Relaxed structures: P42/mnm Ti2N(110) on Pnma CoB(210)

3 cells of Ti2N(110) on 2 of CoB(210), with [1-11] along [001]; the film is strained by +2.3% and −4.8% in the plane and +1.0% along its normal. The learned potential PET-MAD placed the film on the substrate, for up to three pairs of terminations. DFT then relaxed up to 6 Å on each side of the interface, with the rest of the substrate held and the rest of the film rigid, and the same atoms of each slab alone.

The interface (48 B, 48 Co, 24 N and 48 Ti atoms), relaxed in r2SCAN+rVV10:
168
Lattice="-7.7599 0 0 -3.88 -7.941 0 0 0 38.4" pbc="T T F"
B -10.227 -5.506 6.984
B -6.347 -5.506 6.984
B -7.235 -1.536 6.986
B -3.355 -1.536 6.986
Co -10.224 -7.563 7.202
Co -6.344 -7.563 7.202
Co -7.237 -3.592 7.201
Co -3.357 -3.592 7.201
Co -8.257 -5.947 7.52
Co -4.377 -5.947 7.52
B -9.198 -4.095 7.464
B -5.318 -4.095 7.464
Co -5.322 -1.976 7.519
Co -1.442 -1.976 7.519
B -4.383 -0.124 7.464
B -0.503 -0.124 7.464
B -11.171 -7.176 8.876
B -7.291 -7.176 8.876
B -6.29 -3.207 8.874
B -2.41 -3.207 8.874
Co -10.19 -5.286 9.041
Co -6.31 -5.286 9.041
Co -7.27 -1.315 9.041
Co -3.39 -1.315 9.041
Co -9.2 -7.657 9.466
Co -5.32 -7.657 9.466
Co -8.26 -3.687 9.466
Co -4.38 -3.687 9.466
B -8.247 -5.782 9.567
B -4.367 -5.782 9.567
B -5.334 -1.812 9.566
B -1.454 -1.812 9.566
B -7.279 -4.864 10.832
B -3.399 -4.864 10.832
B -6.301 -0.894 10.832
B -2.421 -0.894 10.832
Co -11.152 -6.968 10.97
Co -7.272 -6.968 10.97
Co -6.306 -2.998 10.969
Co -2.426 -2.998 10.969
Co -9.206 -5.345 11.386
Co -5.326 -5.345 11.386
Co -8.254 -1.375 11.386
Co -4.374 -1.375 11.386
B -9.213 -7.463 11.544
B -5.333 -7.463 11.544
B -8.247 -3.492 11.544
B -4.367 -3.492 11.544
B -10.187 -6.512 12.776
B -6.307 -6.512 12.776
B -7.273 -2.541 12.776
B -3.393 -2.541 12.776
Co -7.266 -4.659 12.934
Co -3.386 -4.659 12.934
Co -6.314 -0.689 12.934
Co -2.434 -0.689 12.934
Co -8.254 -6.977 13.321
Co -4.386 -6.994 13.339
Co -5.324 -3.013 13.338
Co -9.207 -3.015 13.365
B -9.21 -5.116 13.51
B -5.325 -5.137 13.509
B -8.238 -1.175 13.49
B -4.362 -1.169 13.479
B -6.297 -4.194 14.727
B -7.308 -0.218 14.735
B -3.375 -0.218 14.674
Co -10.242 -6.283 14.844
B -2.428 -4.191 14.779
Co -6.291 -6.305 14.919
Co -7.271 -2.361 14.916
Co -3.382 -2.33 14.93
Co -5.347 -0.653 15.232
Co -8.256 -4.676 15.322
Co -4.367 -4.68 15.34
Co -1.44 -0.769 15.285
B -8.232 -6.742 15.371
B -5.284 -2.764 15.421
B -4.407 -6.789 15.501
B -1.462 -2.888 15.596
B -6.322 -1.853 16.64
B -7.294 -5.876 16.723
Co -3.401 -0.086 16.715
B -3.544 -5.866 16.805
Co -6.24 -3.911 16.768
B -2.421 -1.961 16.907
Co -7.33 -0.008 16.926
Co -9.26 -6.38 17.049
Co -2.507 -4.108 17.054
B -5.328 -0.481 17.241
B -1.482 -0.48 17.213
Co -4.346 -2.359 17.352
Co -8.252 -2.345 17.402
Co -5.493 -6.382 17.504
B -4.517 -4.444 17.679
B -9.237 -5.18 18.602
Ti -7.106 -4.543 18.788
Ti -8.112 -7.21 18.881
Ti -6.072 -1.83 18.878
Ti -3.52 -5.952 19.241
Ti -2.45 -3.236 19.291
Ti -1.108 -0.568 19.41
N -4.367 -7.171 20.789
Ti -8.937 -5.313 20.844
N -3.133 -4.536 20.779
Ti -5.028 -3.795 20.789
N -1.819 -1.898 20.78
N -8.262 -7.198 20.927
Ti -6.293 -6.441 20.856
N -6.975 -4.553 20.852
Ti -7.65 -2.658 20.918
N -5.681 -1.912 20.885
Ti -3.74 -1.15 20.903
Ti -6.341 -0.02 20.989
Ti -3.76 -5.849 22.238
Ti -2.465 -3.223 22.243
Ti -1.167 -0.57 22.267
Ti -8.236 -7.203 22.948
Ti -6.933 -4.565 22.914
Ti -5.637 -1.926 22.937
Ti -10.827 -7.764 24.342
Ti -5.678 -6.639 24.343
N -7.606 -5.877 24.342
N -3.726 -5.879 24.343
Ti -9.534 -5.117 24.342
Ti -4.385 -3.992 24.343
N -6.313 -3.23 24.342
N -2.432 -3.232 24.343
Ti -8.241 -2.47 24.342
Ti -3.092 -1.345 24.343
N -5.02 -0.583 24.342
N -1.139 -0.585 24.343
Ti -8.251 -7.203 25.781
Ti -6.957 -4.557 25.781
Ti -5.664 -1.909 25.781
Ti -3.723 -5.881 26.428
Ti -2.43 -3.234 26.428
Ti -1.136 -0.587 26.428
N -4.37 -7.203 27.837
Ti -6.293 -6.437 27.831
Ti -8.917 -5.324 27.828
N -3.077 -4.556 27.837
Ti -5 -3.79 27.831
Ti -7.624 -2.677 27.828
N -1.784 -1.909 27.837
Ti -3.706 -1.143 27.831
Ti -6.33 -0.03 27.828
N -8.252 -7.204 27.854
N -6.959 -4.557 27.854
N -5.665 -1.91 27.854
Ti -3.721 -5.881 29.278
Ti -2.428 -3.234 29.278
Ti -1.135 -0.587 29.278
Ti -8.248 -7.205 29.941
Ti -6.954 -4.558 29.941
Ti -5.661 -1.911 29.941
Ti -10.816 -7.761 31.233
Ti -5.684 -6.645 31.234
N -7.603 -5.884 31.244
Ti -9.522 -5.114 31.233
Ti -4.391 -3.998 31.234
N -6.309 -3.237 31.244
Ti -8.229 -2.467 31.233
Ti -3.097 -1.351 31.234
N -5.016 -0.59 31.244
N -3.725 -5.879 31.454
N -2.432 -3.232 31.454
N -1.138 -0.585 31.454

The strained slab of P42/mnm Ti2N(110) alone (24 N and 48 Ti atoms), relaxed in r2SCAN+rVV10:
72
Lattice="-7.7599 0 0 -3.88 -7.941 0 0 0 25.6" pbc="T T F"
Ti -8.252 -7.197 6.546
Ti -6.958 -4.55 6.546
Ti -5.665 -1.903 6.546
Ti -3.716 -5.877 7.05
Ti -2.422 -3.23 7.05
Ti -1.129 -0.583 7.05
N -4.365 -7.2 8.387
N -3.072 -4.553 8.387
N -1.779 -1.906 8.387
N -8.245 -7.2 8.524
Ti -6.289 -6.438 8.462
Ti -8.909 -5.314 8.467
N -6.952 -4.553 8.524
Ti -4.996 -3.791 8.462
Ti -7.615 -2.667 8.467
N -5.658 -1.906 8.524
Ti -3.703 -1.144 8.462
Ti -6.322 -0.02 8.467
Ti -3.72 -5.876 9.876
Ti -2.426 -3.229 9.876
Ti -1.133 -0.582 9.876
Ti -8.243 -7.2 10.551
Ti -6.949 -4.553 10.551
Ti -5.656 -1.907 10.551
Ti -10.819 -7.763 11.967
Ti -5.67 -6.638 11.968
N -7.598 -5.876 11.967
N -3.717 -5.877 11.968
Ti -9.526 -5.116 11.967
Ti -4.377 -3.991 11.968
N -6.305 -3.229 11.967
N -2.424 -3.23 11.968
Ti -8.232 -2.469 11.967
Ti -3.084 -1.344 11.968
N -5.012 -0.582 11.967
N -1.131 -0.583 11.968
Ti -8.243 -7.202 13.406
Ti -6.949 -4.555 13.406
Ti -5.656 -1.908 13.406
Ti -3.715 -5.88 14.053
Ti -2.422 -3.233 14.053
Ti -1.128 -0.586 14.053
N -8.244 -7.202 15.479
N -4.362 -7.201 15.462
Ti -6.285 -6.435 15.456
Ti -8.909 -5.323 15.453
N -6.951 -4.555 15.479
N -3.069 -4.554 15.462
Ti -4.992 -3.788 15.456
Ti -7.615 -2.676 15.453
N -5.657 -1.908 15.479
N -1.776 -1.907 15.462
Ti -3.698 -1.141 15.456
Ti -6.322 -0.029 15.453
Ti -3.713 -5.88 16.903
Ti -2.42 -3.233 16.903
Ti -1.127 -0.586 16.903
Ti -8.239 -7.204 17.566
Ti -6.946 -4.557 17.566
Ti -5.653 -1.909 17.566
Ti -10.808 -7.76 18.858
Ti -5.676 -6.644 18.859
N -7.594 -5.883 18.87
Ti -9.514 -5.113 18.858
Ti -4.382 -3.997 18.859
N -6.301 -3.236 18.87
Ti -8.221 -2.466 18.858
Ti -3.089 -1.35 18.859
N -5.008 -0.589 18.87
N -3.717 -5.878 19.08
N -2.423 -3.231 19.08
N -1.13 -0.584 19.08

The interface (48 B, 48 Co, 24 N and 48 Ti atoms), relaxed in r2SCAN+rVV10:
168
Lattice="-7.7599 0 0 -3.88 -7.941 0 0 0 38.4" pbc="T T F"
B -10.227 -5.506 6.677
B -6.347 -5.506 6.677
B -7.235 -1.536 6.678
B -3.355 -1.536 6.678
Co -10.224 -7.563 6.895
Co -6.344 -7.563 6.895
Co -7.237 -3.592 6.893
Co -3.357 -3.592 6.893
Co -8.257 -5.947 7.212
Co -4.377 -5.947 7.212
B -9.198 -4.095 7.157
B -5.318 -4.095 7.157
Co -5.322 -1.976 7.211
Co -1.442 -1.976 7.211
B -4.383 -0.124 7.157
B -0.503 -0.124 7.157
B -11.171 -7.176 8.568
B -7.291 -7.176 8.568
B -6.29 -3.207 8.567
B -2.41 -3.207 8.567
Co -10.19 -5.286 8.733
Co -6.31 -5.286 8.733
Co -7.27 -1.315 8.734
Co -3.39 -1.315 8.734
Co -9.2 -7.657 9.159
Co -5.32 -7.657 9.159
Co -8.26 -3.687 9.159
Co -4.38 -3.687 9.159
B -8.247 -5.782 9.259
B -4.367 -5.782 9.259
B -5.334 -1.812 9.259
B -1.454 -1.812 9.259
B -7.279 -4.864 10.525
B -3.399 -4.864 10.525
B -6.301 -0.894 10.525
B -2.421 -0.894 10.525
Co -11.152 -6.968 10.662
Co -7.272 -6.968 10.662
Co -6.306 -2.998 10.662
Co -2.426 -2.998 10.662
Co -9.206 -5.345 11.079
Co -5.326 -5.345 11.079
Co -8.254 -1.375 11.079
Co -4.374 -1.375 11.079
B -9.213 -7.463 11.237
B -5.333 -7.463 11.237
B -8.247 -3.492 11.237
B -4.367 -3.492 11.237
B -10.187 -6.512 12.469
B -6.307 -6.512 12.469
B -7.273 -2.541 12.469
B -3.393 -2.541 12.469
Co -7.266 -4.659 12.627
Co -3.386 -4.659 12.627
Co -6.314 -0.689 12.627
Co -2.434 -0.689 12.627
Co -8.258 -6.991 13.039
Co -4.377 -6.977 13.032
Co -9.202 -2.997 13.023
Co -5.324 -3.024 13.049
B -8.215 -1.158 13.14
B -9.196 -5.133 13.197
B -5.346 -5.129 13.2
B -4.369 -1.171 13.197
B -2.427 -4.174 14.362
B -7.251 -0.212 14.401
B -3.426 -0.218 14.43
B -6.315 -4.186 14.473
Co -10.188 -6.3 14.595
Co -6.33 -6.304 14.595
Co -7.239 -2.328 14.582
Co -3.407 -2.336 14.609
Co -1.453 -0.754 14.845
Co -8.233 -4.674 15.046
Co -4.417 -4.676 14.989
Co -5.328 -0.71 15.035
B -1.46 -2.804 15.117
B -4.406 -6.813 15.162
B -8.246 -6.742 15.178
B -5.328 -2.81 15.239
B -3.413 -5.837 16.332
Co -2.451 -4.05 16.394
Co -7.281 -7.93 16.519
B -2.398 -1.847 16.531
B -7.31 -5.808 16.603
B -6.283 -1.898 16.574
B -1.46 -0.278 16.636
Co -7.257 -0.046 16.557
Co -6.279 -3.982 16.663
Co -8.238 -2.428 16.875
Co -5.329 -6.285 16.993
Co -9.247 -6.341 17.052
Co -4.303 -2.308 17.105
B -5.29 -0.474 17.061
B -4.345 -4.428 17.237
B -8.258 -4.447 17.359
Ti -2.298 -3.485 18.544
Ti -3.491 -6.202 18.561
Ti -1.116 -0.828 18.631
Ti -5.933 -0.414 19.33
Ti -7.398 -3.109 19.42
Ti -8.604 -5.675 19.583
Ti -4.835 -4.093 19.646
N -7.967 -7.554 19.898
N -4.039 -7.582 19.924
N -6.7 -4.903 19.887
N -2.805 -4.896 19.923
N -5.518 -2.252 19.914
Ti -6.081 -6.772 20.045
N -1.533 -2.259 19.958
Ti -3.515 -1.469 20.076
Ti -3.379 -6.274 21.316
Ti -2.108 -3.622 21.324
Ti -0.757 -0.981 21.335
Ti -8.219 -7.466 21.979
Ti -6.897 -4.825 21.952
Ti -5.605 -2.155 21.951
Ti -5.522 -6.941 23.304
Ti -4.233 -4.287 23.331
Ti -2.941 -1.645 23.312
N -7.467 -6.177 23.378
N -3.593 -6.174 23.391
N -6.164 -3.535 23.366
N -2.289 -3.526 23.398
N -4.893 -0.883 23.394
N -1.002 -0.886 23.4
Ti -9.395 -5.422 23.48
Ti -8.086 -2.776 23.491
Ti -6.807 -0.125 23.511
Ti -8.112 -7.506 24.825
Ti -6.819 -4.859 24.825
Ti -5.525 -2.212 24.825
Ti -3.584 -6.183 25.471
Ti -2.291 -3.536 25.471
Ti -0.998 -0.889 25.471
N -8.112 -7.505 26.895
N -4.231 -7.505 26.887
Ti -6.159 -6.739 26.887
Ti -8.77 -5.624 26.893
N -6.819 -4.858 26.895
N -2.938 -4.858 26.887
Ti -4.866 -4.092 26.887
Ti -7.477 -2.977 26.893
N -5.525 -2.211 26.895
N -1.645 -2.211 26.887
Ti -3.573 -1.445 26.887
Ti -6.183 -0.33 26.893
Ti -3.584 -6.183 28.311
Ti -2.29 -3.536 28.311
Ti -0.997 -0.889 28.311
Ti -8.106 -7.509 28.978
Ti -6.812 -4.862 28.978
Ti -5.519 -2.215 28.978
Ti -5.506 -6.96 30.356
N -7.46 -6.185 30.422
Ti -9.412 -5.412 30.352
Ti -4.213 -4.313 30.356
N -6.166 -3.538 30.422
Ti -8.119 -2.765 30.352
Ti -2.92 -1.666 30.356
N -4.873 -0.891 30.422
Ti -6.826 -0.118 30.352
N -3.582 -6.186 30.453
N -2.288 -3.539 30.453
N -0.995 -0.892 30.453
Ti -8.11 -7.506 31.747
Ti -6.817 -4.859 31.747
Ti -5.524 -2.212 31.747

The strained slab of P42/mnm Ti2N(110) alone (24 N and 48 Ti atoms), relaxed in r2SCAN+rVV10:
72
Lattice="-7.7599 0 0 -3.88 -7.941 0 0 0 26.88" pbc="T T F"
Ti -3.661 -6.151 6.879
Ti -2.368 -3.504 6.879
Ti -1.074 -0.857 6.879
N -8.187 -7.475 8.112
N -6.894 -4.828 8.112
N -5.601 -2.181 8.112
N -4.308 -7.475 8.201
Ti -6.274 -6.705 8.181
Ti -8.808 -5.598 8.182
N -3.014 -4.828 8.201
Ti -4.98 -4.058 8.181
Ti -7.515 -2.951 8.182
N -1.721 -2.181 8.201
Ti -3.687 -1.411 8.181
Ti -6.221 -0.304 8.181
Ti -3.661 -6.151 9.614
Ti -2.368 -3.504 9.614
Ti -1.074 -0.857 9.614
Ti -8.187 -7.475 10.268
Ti -6.894 -4.828 10.268
Ti -5.6 -2.181 10.268
Ti -5.612 -6.908 11.693
N -7.541 -6.151 11.688
N -3.661 -6.151 11.688
Ti -9.469 -5.395 11.692
Ti -4.319 -4.261 11.693
N -6.247 -3.504 11.688
N -2.367 -3.504 11.688
Ti -8.175 -2.748 11.692
Ti -3.026 -1.614 11.693
N -4.954 -0.857 11.688
N -1.074 -0.857 11.688
Ti -6.882 -0.101 11.692
Ti -8.187 -7.474 13.12
Ti -6.894 -4.828 13.12
Ti -5.601 -2.18 13.12
Ti -3.66 -6.152 13.767
Ti -2.366 -3.505 13.767
Ti -1.073 -0.858 13.767
N -8.188 -7.474 15.191
N -4.307 -7.474 15.182
Ti -6.235 -6.708 15.183
Ti -8.845 -5.593 15.188
N -6.894 -4.827 15.191
N -3.014 -4.827 15.182
Ti -4.941 -4.061 15.183
Ti -7.552 -2.946 15.188
N -5.601 -2.18 15.191
N -1.72 -2.18 15.182
Ti -3.648 -1.414 15.183
Ti -6.259 -0.299 15.188
Ti -3.659 -6.152 16.606
Ti -2.366 -3.505 16.606
Ti -1.073 -0.858 16.606
Ti -8.181 -7.478 17.273
Ti -6.888 -4.831 17.273
Ti -5.595 -2.184 17.273
Ti -9.488 -5.381 18.647
Ti -8.194 -2.734 18.647
Ti -6.901 -0.087 18.647
Ti -5.582 -6.929 18.652
N -7.535 -6.154 18.718
N -3.657 -6.155 18.748
Ti -4.289 -4.282 18.652
N -6.242 -3.507 18.718
N -2.364 -3.508 18.748
Ti -2.995 -1.635 18.652
N -4.948 -0.86 18.718
N -1.071 -0.861 18.748
Ti -8.186 -7.475 20.043
Ti -6.893 -4.828 20.043
Ti -5.599 -2.181 20.043
